Relaxed crystal structures

Mn2FeSn (P21/m), relaxed in PBE:
{"group": "P2_1/m", "cell": {"a": 5.432, "b": 4.355, "c": 5.438, "beta": 117.18}, "sites": [["Mn", "2e", 0.1474, 0.25, 0.3629], ["Mn", "2e", 0.696, 0.25, 0.3599], ["Fe", "2e", 0.1501, 0.25, 0.844], ["Sn", "2e", 0.6591, 0.25, 0.8424]]}

Fe2Sn3Sb (Fmm2), relaxed in PBE:
{"group": "Fmm2", "cell": {"a": 9.204, "b": 5.417, "c": 9.356}, "sites": [["Fe", "8b", 0.25, 0.25, 0.25], ["Sb", "4a", 0, 0, 0.1617], ["Sn", "4a", 0, 0, 0.8364], ["Sn", "8d", 0.3377, 0, -0.0007]]}

Fe2InSn3 (Fmm2), relaxed in PBE:
{"group": "Fmm2", "cell": {"a": 9.41, "b": 5.277, "c": 9.293}, "sites": [["Fe", "8b", 0.25, 0.25, 0.25], ["In", "4a", 0, 0, 0.1628], ["Sn", "4a", 0, 0, 0.8357], ["Sn", "8d", 0.3371, 0, 0.0004]]}

FePtSn2 (P-3m1), relaxed in PBE:
{"group": "P-3m1", "cell": {"a": 4.183, "c": 5.235}, "sites": [["Fe", "1a", 0, 0, 0], ["Pt", "1b", 0, 0, 0.5], ["Sn", "2d", "1/3", "2/3", 0.2389]]}

FeSn3 (Cmce), relaxed in PBE:
{"group": "Cmce", "cell": {"a": 16.878, "b": 6.455, "c": 6.465}, "sites": [["Fe", "8d", 0.0736, 0, 0], ["Sn", "8f", 0, 0.158, 0.3421], ["Sn", "16g", 0.1634, 0.317, 0.1824]]}

FeSnSe2 (P4/nmm), relaxed in PBE:
{"group": "P4/nmm", "origin": 2, "cell": {"a": 4.147, "c": 12.214}, "sites": [["Fe", "2a", 0.75, 0.25, 0], ["Se", "2c", 0.25, 0.25, 0.1049], ["Sn", "2c", 0.25, 0.25, 0.3851], ["Se", "2c", 0.25, 0.25, 0.6149]]}

SnSe (P-3m1), no spin, relaxed in PBE:
{"group": "P-3m1", "cell": {"a": 4.092, "c": 9.846}, "sites": [["Sn", "2d", "1/3", "2/3", 0.1224], ["Se", "2c", 0, 0, 0.2678]]}

FeSnSe2 (P21/m), relaxed in PBE:
{"group": "P2_1/m", "cell": {"a": 7.267, "b": 3.883, "c": 15.857, "beta": 95.55}, "sites": [["Fe", "2e", 0.1244, 0.25, -0.003], ["Fe", "2e", 0.6243, 0.25, -0.0031], ["Se", "2e", 0.3942, 0.25, 0.09], ["Se", "2e", 0.8938, 0.25, 0.0899], ["Se", "2e", 0.3032, 0.25, 0.6708], ["Se", "2e", 0.1965, 0.25, 0.3294], ["Sn", "2e", 0.6127, 0.25, 0.5783], ["Sn", "2e", 0.8871, 0.25, 0.4217]]}

FeSnSe2 (P21/c), relaxed in PBE:
{"group": "P2_1/c", "cell": {"a": 15.845, "b": 3.883, "c": 7.266, "beta": 95.57}, "sites": [["Fe", "4e", -0.0031, 0.25, 0.3744], ["Se", "4e", 0.09, 0.2501, 0.1441], ["Se", "4e", 0.6707, 0.0004, 0.0533], ["Sn", "4e", 0.5783, -0.0002, 0.3627]]}

FeSnTe2 (P-1), relaxed in PBE:
{"group": "P-1", "cell": {"a": 4.134, "b": 7.592, "c": 16.314, "alpha": 95.58, "beta": 90.36, "gamma": 90.35}, "sites": [["Fe", "2i", 0.2205, 0.3819, 0.4931], ["Fe", "2i", 0.2474, 0.8628, 0.4978], ["Sn", "2i", 0.0029, 0.8554, 0.0708], ["Sn", "2i", 0.4961, 0.6438, 0.9285], ["Te", "2i", 0.0079, 0.5483, 0.1714], ["Te", "2i", 0.2545, 0.1457, 0.598], ["Te", "2i", 0.2963, 0.6438, 0.6076], ["Te", "2i", 0.4937, 0.9527, 0.8293]]}

FeSnSe2 (P-3m1), relaxed in PBE:
{"group": "P-3m1", "cell": {"a": 3.955, "c": 16.369}, "sites": [["Fe", "2d", "1/3", "2/3", 0.044], ["Se", "2d", "1/3", "2/3", 0.8995], ["Se", "2c", 0, 0, 0.3314], ["Sn", "2d", "1/3", "2/3", 0.423]]}
